Relaxed surfaces of AgScC2O6 (P63/m)

Miller indices refer to the conventional cell with roughly a = 5.0 Å, c = 10.9 Å. A slab's termination, or an adsorbate's site, needn't be the most stable one. Unless it was free, the lattice is the bulk crystal's, which may come from another functional.

A (0001) slab (4 Ag, 8 C, 24 O and 4 Sc atoms), relaxed in r2SCAN:
40
Lattice="4.9182 0 0 0 8.5185 0 0 0 25.9983" pbc="T T F"
Ag 4.896 5.662 8.106
O 0.923 3.731 8.795
O 2.76 5.911 8.826
C 0.042 2.787 8.947
O 3.721 3.084 8.9
C 2.404 7.144 9.035
O 1.147 7.404 9.04
O 0.446 1.603 9.117
O 3.257 8.055 9.189
Sc 2.49 4.187 10.11
Sc 4.889 0.057 10.339
O 4.18 4.647 11.26
O 1.319 5.491 11.295
C 0.049 5.658 11.343
O 1.949 2.64 11.393
C 2.429 1.456 11.492
O 4.485 6.84 11.497
O 1.639 0.448 11.575
O 3.699 1.278 11.555
Ag 0.004 2.845 13.035
Ag 2.464 7.105 12.963
O 4.098 4.707 14.423
O 1.24 5.538 14.443
O 2.026 2.58 14.501
C 4.888 5.716 14.506
O 4.408 6.899 14.605
O 1.721 0.388 14.738
O 3.779 1.232 14.703
C 2.508 1.399 14.655
Sc 2.43 4.316 15.66
Sc 0.031 8.446 15.888
O 0.798 3.796 16.809
O 2.905 5.863 16.881
C 4.863 2.884 16.963
O 3.606 3.145 16.958
C 2.501 7.046 17.051
O 1.262 7.343 17.098
O 0.301 1.652 17.172
O 3.382 7.99 17.203
Ag 2.437 1.403 17.892

A (0001) slab (2 Ag, 4 C, 12 O and 2 Sc atoms), relaxed in r2SCAN with the first 6 atoms held:
20
Lattice="4.9182 0 0 -2.4591 4.2593 0 0 0 24.4289" pbc="T T F"
Sc 0 0 10.225
O 1.672 0.406 11.43
O 3.731 1.245 11.43
C 2.459 1.42 11.416
O 1.974 2.608 11.43
Ag 0 2.84 12.999
Ag 2.459 1.42 7.765
O 0.39 1.619 8.887
C 0 2.84 8.918
O -1.252 3.112 8.887
O 0.862 3.788 8.887
O 1.648 0.424 14.374
O 3.727 1.215 14.374
C 2.459 1.42 14.406
O 2.002 2.62 14.374
Sc 0 0 15.738
O 0.492 1.663 16.784
C 0 2.84 16.79
O -1.265 3.001 16.784
O 0.773 3.854 16.784
